Relaxed structures: Fm-3m ThP(100) on R-3m RbLuO2(0001)

6 cells of ThP(100) on 10 of RbLuO2(0001), with [03-1] along [5-1-40]; the film is strained by −0.4% and −4.2% in the plane and +0.6% along its normal. The learned potential PET-MAD placed the film on the substrate, for up to three pairs of terminations. DFT then relaxed up to 6 Å on each side of the interface, with the rest of the substrate held and the rest of the film rigid, and the same atoms of each slab alone.

The interface (30 Lu, 60 O, 24 P, 30 Rb and 24 Th atoms), relaxed in r2SCAN+rVV10:
168
Lattice="-1.6832 -8.7463 0 10.0993 -5.8308 0 0 0 44.8" pbc="T T F"
Rb 1.591 -8.802 6.742
Rb 8.324 -8.802 6.742
Rb -0.092 -5.886 6.742
Rb 6.641 -5.886 6.742
Rb 4.957 -2.971 6.742
O 3.313 -9.748 8.621
O 1.63 -6.832 8.621
O 8.363 -6.832 8.621
O -0.054 -3.917 8.621
O 6.679 -3.917 8.621
O 8.452 -12.611 8.702
O 0.036 -9.696 8.702
O 6.769 -9.696 8.702
O 5.085 -6.78 8.702
O 3.402 -3.865 8.702
Lu 6.741 -13.599 9.702
Lu 5.058 -10.683 9.702
Lu 3.375 -7.768 9.702
Lu 1.692 -4.853 9.702
Lu 0.008 -1.937 9.702
Lu 8.401 -10.697 9.806
Lu -0.015 -7.782 9.806
Lu 6.717 -7.782 9.806
Lu 5.034 -4.866 9.806
Lu 3.351 -1.951 9.806
O 3.382 -11.652 10.93
O 6.707 -11.677 10.894
O 5.023 -8.761 10.894
O 1.698 -8.737 10.93
O 8.431 -8.737 10.93
O 0.015 -5.821 10.93
O 3.34 -5.846 10.894
O 6.748 -5.821 10.93
O 10.073 -5.846 10.894
O 1.657 -2.93 10.894
Rb 8.416 -12.633 12.979
Rb 3.366 -9.718 12.979
Rb 6.733 -9.718 12.979
Rb 1.683 -6.803 12.979
Rb 5.05 -6.803 12.979
Rb 8.416 -6.803 12.979
Rb 0 -3.887 12.979
Rb 3.366 -3.887 12.979
Rb 6.733 -3.887 12.979
Rb 1.683 -0.972 12.979
O 5.05 -10.69 15.091
O 8.416 -10.69 15.091
O 0 -7.774 15.091
O 3.366 -7.774 15.091
O 6.733 -7.774 15.091
O 1.683 -4.859 15.091
O 5.05 -4.859 15.091
O 8.416 -4.859 15.091
O 0 -1.944 15.091
O 3.366 -1.944 15.091
Lu 6.733 -11.662 16.202
Lu 1.683 -8.746 16.202
Lu 5.05 -8.746 16.202
Lu 8.416 -8.746 16.202
Lu 0 -5.831 16.202
Lu 3.366 -5.831 16.202
Lu 6.733 -5.831 16.202
Lu 1.683 -2.915 16.202
Lu 5.05 -2.915 16.202
Lu 0 0 16.202
O 8.416 -12.633 17.313
O 3.366 -9.718 17.313
O 6.733 -9.718 17.313
O 1.683 -6.803 17.313
O 5.05 -6.803 17.313
O 8.416 -6.803 17.313
O 0 -3.887 17.313
O 3.366 -3.887 17.313
O 6.733 -3.887 17.313
O 1.683 -0.972 17.313
Rb 5.05 -10.69 19.424
Rb 8.416 -10.69 19.424
Rb 0 -7.774 19.424
Rb 3.366 -7.774 19.424
Rb 6.733 -7.774 19.424
Rb 1.683 -4.859 19.424
Rb 5.05 -4.859 19.424
Rb 8.416 -4.859 19.424
Rb 0 -1.944 19.424
Rb 3.366 -1.944 19.424
O 6.762 -11.647 21.547
O 1.661 -8.761 21.497
O 8.395 -8.76 21.502
O -1.656 -8.733 21.543
O 5.081 -8.731 21.547
O -0.022 -5.845 21.498
O 3.396 -5.815 21.544
O 6.713 -5.845 21.502
O 1.71 -2.902 21.542
O 5.029 -2.93 21.499
Lu 5.06 -12.627 22.583
Lu 3.378 -9.714 22.583
Lu 1.696 -6.799 22.58
Lu 8.427 -6.798 22.579
Lu 0.011 -3.884 22.579
Lu 8.404 -12.644 22.699
Lu 6.719 -9.728 22.708
Lu 5.037 -6.811 22.707
Lu 3.353 -3.897 22.701
Lu 1.671 -0.982 22.7
O 5.007 -10.716 23.673
O 3.325 -7.798 23.666
O 1.642 -4.885 23.672
O 8.377 -4.885 23.676
O -0.04 -1.97 23.678
O 1.735 -10.661 23.758
O 8.472 -10.663 23.763
O 0.054 -7.748 23.758
O 6.79 -7.743 23.768
O 5.104 -4.828 23.764
Rb 3.446 -11.627 25.611
Rb 1.776 -8.691 25.603
Rb 8.539 -8.679 25.605
Rb 0.087 -5.774 25.599
Rb 6.861 -5.77 25.608
P 5.527 -11.443 29.07
P 0.495 -8.501 29.076
P 4.414 -7.545 29.076
P 8.34 -6.585 29.061
P -0.634 -4.624 29.067
P 3.306 -3.648 29.075
Th 8.056 -12.891 29.313
Th 6.925 -9.01 29.337
Th 1.906 -6.075 29.347
Th 0.783 -2.194 29.317
Th 3.019 -9.968 29.373
Th 5.814 -5.123 29.369
P 8.064 -12.888 32.146
Th 5.541 -11.431 32.137
Th 0.487 -8.514 32.134
Th 4.417 -7.543 32.142
Th 8.345 -6.572 32.129
Th -0.633 -4.627 32.128
Th 3.292 -3.654 32.139
P 0.768 -2.197 32.147
P 3.014 -9.972 32.178
P 6.943 -9.001 32.159
P 1.891 -6.085 32.164
P 5.819 -5.113 32.176
Th 8.064 -12.888 35.08
P 5.539 -11.43 35.092
Th 3.014 -9.973 35.08
Th 6.942 -9.001 35.08
P 0.489 -8.515 35.092
P 4.417 -7.543 35.092
P 8.344 -6.571 35.092
Th 1.892 -6.085 35.08
Th 5.82 -5.114 35.08
P -0.633 -4.627 35.092
P 3.294 -3.656 35.092
Th 0.77 -2.198 35.08
Th 5.542 -11.434 37.894
Th 0.492 -8.519 37.894
Th 4.42 -7.547 37.894
Th 8.347 -6.575 37.894
Th -0.63 -4.631 37.894
Th 3.297 -3.659 37.894
P 8.068 -12.891 38.105
P 3.018 -9.976 38.105
P 6.946 -9.004 38.105
P 1.896 -6.088 38.105
P 5.824 -5.116 38.105
P 0.774 -2.201 38.105

The strained slab of Fm-3m ThP(100) alone (24 P and 24 Th atoms), relaxed in r2SCAN+rVV10:
48
Lattice="-1.6832 -8.7463 0 10.0993 -5.8308 0 0 0 22.4" pbc="T T F"
P 5.545 -11.428 6.673
P 0.495 -8.513 6.673
P 4.423 -7.541 6.673
P 8.35 -6.569 6.672
P -0.627 -4.626 6.673
P 3.301 -3.654 6.673
Th 8.07 -12.886 6.906
Th 3.02 -9.97 6.906
Th 6.947 -8.998 6.906
Th 1.898 -6.083 6.906
Th 5.825 -5.111 6.906
Th 0.775 -2.196 6.906
P 8.067 -12.884 9.734
Th 5.543 -11.427 9.715
P 3.018 -9.969 9.734
P 6.945 -8.997 9.734
Th 0.493 -8.511 9.715
Th 4.421 -7.54 9.715
Th 8.348 -6.568 9.715
P 1.896 -6.082 9.734
P 5.823 -5.11 9.734
Th -0.629 -4.624 9.716
Th 3.298 -3.652 9.715
P 0.774 -2.195 9.734
Th 8.067 -12.884 12.655
P 5.542 -11.426 12.666
Th 3.017 -9.969 12.655
Th 6.945 -8.997 12.655
P 0.492 -8.511 12.666
P 4.419 -7.539 12.666
P 8.347 -6.567 12.666
Th 1.895 -6.082 12.655
Th 5.822 -5.11 12.655
P -0.63 -4.624 12.666
P 3.297 -3.652 12.666
Th 0.773 -2.194 12.655
Th 5.545 -11.43 15.468
Th 0.495 -8.515 15.468
Th 4.422 -7.543 15.468
Th 8.35 -6.571 15.468
Th -0.627 -4.628 15.468
Th 3.3 -3.656 15.468
P 8.071 -12.887 15.679
P 3.021 -9.972 15.679
P 6.948 -9 15.679
P 1.899 -6.084 15.679
P 5.826 -5.113 15.679
P 0.777 -2.197 15.679
